Relaxed structures: Nb4Pt

One point defect at a time was put into Nb4Pt: Pt-on-Nb antisite (next to 10 Nb and 4 Pt); Nb-on-Pt antisite. The perfect cell has 35 atoms. Its lattice was held, and the atoms relaxed.

A neutral Pt-on-Nb antisite (next to 10 Nb and 4 Pt) in Nb4Pt (Fmmm), 35-atom cell, relaxed in r2SCAN:
35
Lattice="-1.7467 6.5388 0 6.9869 4.3592 0 3.4935 2.1796 -11.4159" pbc="T T T"
Pt 8.734 8.729 -11.362
Pt 6.987 10.888 -11.362
Nb 3.506 4.361 -9.264
Nb 6.974 4.357 -9.264
Nb 5.264 6.546 -9.317
Nb 8.734 6.539 -9.254
Nb 3.469 8.711 -9.317
Nb 1.758 6.529 -9.248
Nb 6.976 8.728 -9.248
Nb 3.497 2.187 -6.9
Nb 1.731 4.352 -6.909
Nb 5.24 4.359 -6.91
Nb 3.497 6.527 -6.906
Nb 6.983 6.531 -6.9
Nb 5.237 8.73 -6.906
Nb 7.003 10.905 -6.909
Nb 1.747 2.18 -4.475
Nb 3.471 4.359 -4.53
Nb 1.764 6.537 -4.479
Nb 5.233 6.554 -4.501
Nb 3.501 8.703 -4.501
Nb 6.97 8.72 -4.479
Nb 5.262 10.898 -4.53
Pt 5.24 4.359 -2.391
Nb 3.51 2.223 -2.103
Nb 1.722 4.364 -2.116
Nb 0.024 6.534 -2.116
Nb 3.515 6.534 -2.108
Nb 6.971 6.496 -2.103
Nb 5.219 8.723 -2.108
Pt 1.747 2.18 -0.02
Pt -0.02 4.367 -0.014
Pt 3.559 4.354 -0.046
Pt 6.921 4.364 -0.046
Pt 1.767 6.531 -0.014

A neutral Pt-on-Nb antisite (next to 10 Nb and 4 Pt) in Nb4Pt (Fmmm), 35-atom cell, relaxed in PBEsol:
35
Lattice="-1.7245 6.5045 0 6.8979 4.3364 0 3.4489 2.1682 -11.3329" pbc="T T T"
Pt 8.624 8.688 -11.279
Pt 6.896 10.825 -11.279
Nb 3.462 4.339 -9.185
Nb 6.885 4.334 -9.185
Nb 1.734 6.494 -9.171
Nb 5.199 6.512 -9.237
Nb 8.622 6.505 -9.18
Nb 3.423 8.665 -9.237
Nb 6.888 8.683 -9.171
Nb 1.706 4.33 -6.854
Nb 5.173 4.336 -6.856
Nb 6.916 10.847 -6.854
Nb 3.453 2.176 -6.843
Nb 3.453 6.494 -6.85
Nb 6.894 6.496 -6.843
Nb 5.169 8.684 -6.85
Nb 3.423 4.338 -4.503
Nb 1.736 6.505 -4.455
Nb 5.166 6.516 -4.469
Nb 3.456 8.661 -4.469
Nb 6.886 8.672 -4.455
Nb 5.199 10.839 -4.503
Nb 1.724 2.168 -4.45
Pt 5.173 4.336 -2.377
Nb 3.462 2.205 -2.099
Nb 1.705 4.341 -2.113
Nb 0.02 6.499 -2.113
Nb 3.468 6.501 -2.103
Nb 6.884 6.468 -2.099
Nb 5.154 8.676 -2.103
Pt 3.518 4.33 -0.05
Pt 6.829 4.343 -0.05
Pt 1.724 2.168 -0.018
Pt -0.02 4.349 -0.011
Pt 1.744 6.492 -0.011

A neutral Nb-on-Pt antisite in Nb4Pt (Fmmm), 35-atom cell, relaxed in r2SCAN:
{"group": "C2/m", "cell": {"a": 8.235, "b": 22.832, "c": 6.768, "beta": 107.0}, "sites": [["Nb", "2a", 0, 0, 0], ["Nb", "4g", 0, 0.2005, 0], ["Nb", "4g", 0, 0.4087, 0], ["Nb", "8j", 0.0757, 0.0983, 0.7106], ["Nb", "8j", 0.0758, 0.305, 0.7158], ["Nb", "8j", 0.1418, 0.1989, 0.4291], ["Nb", "8j", 0.1428, 0.4094, 0.4312], ["Nb", "8j", 0.2074, 0.0964, 0.1373], ["Nb", "8j", 0.2099, 0.3021, 0.1461], ["Pt", "4i", 0.0837, 0.5, 0.7184], ["Pt", "4i", 0.1296, 0, 0.4174], ["Pt", "4i", 0.2206, 0.5, 0.1483]]}

A neutral Nb-on-Pt antisite in Nb4Pt (Fmmm), 35-atom cell, relaxed in PBEsol:
{"group": "C2/m", "cell": {"a": 8.148, "b": 22.666, "c": 6.729, "beta": 107.31}, "sites": [["Nb", "2a", 0, 0, 0], ["Nb", "4g", 0, 0.2006, 0], ["Nb", "4g", 0, 0.4082, 0], ["Nb", "8j", 0.0751, 0.0986, 0.7107], ["Nb", "8j", 0.0752, 0.3047, 0.7157], ["Nb", "8j", 0.1422, 0.1991, 0.4294], ["Nb", "8j", 0.1429, 0.4087, 0.4308], ["Nb", "8j", 0.2077, 0.0966, 0.1376], ["Nb", "8j", 0.2106, 0.3019, 0.1457], ["Pt", "4i", 0.0834, 0.5, 0.7183], ["Pt", "4i", 0.1298, 0, 0.4176], ["Pt", "4i", 0.2203, 0.5, 0.1488]]}
